Relaxed surfaces of Ti3B4Au2 (P-3m1)

Miller indices refer to the conventional cell with roughly a = 3.0 Å, c = 13.0 Å. A slab's termination, or an adsorbate's site, needn't be the most stable one. Unless it was free, the lattice is the bulk crystal's, which may come from another functional.

A (0001) slab (2 Au, 4 B and 3 Ti atoms), relaxed in r2SCAN:
9
Lattice="3.0318 0 0 -1.5159 2.6256 0 0 0 25.326" pbc="T T F"
Au 1.516 0.875 7.384
Ti 0 0 9.491
B 0 1.75 11.035
B 1.516 0.875 11.054
Ti 0 0 12.663
B 1.516 0.875 14.291
B 0 1.75 14.272
Ti 0 0 15.835
Au 0 1.75 17.942
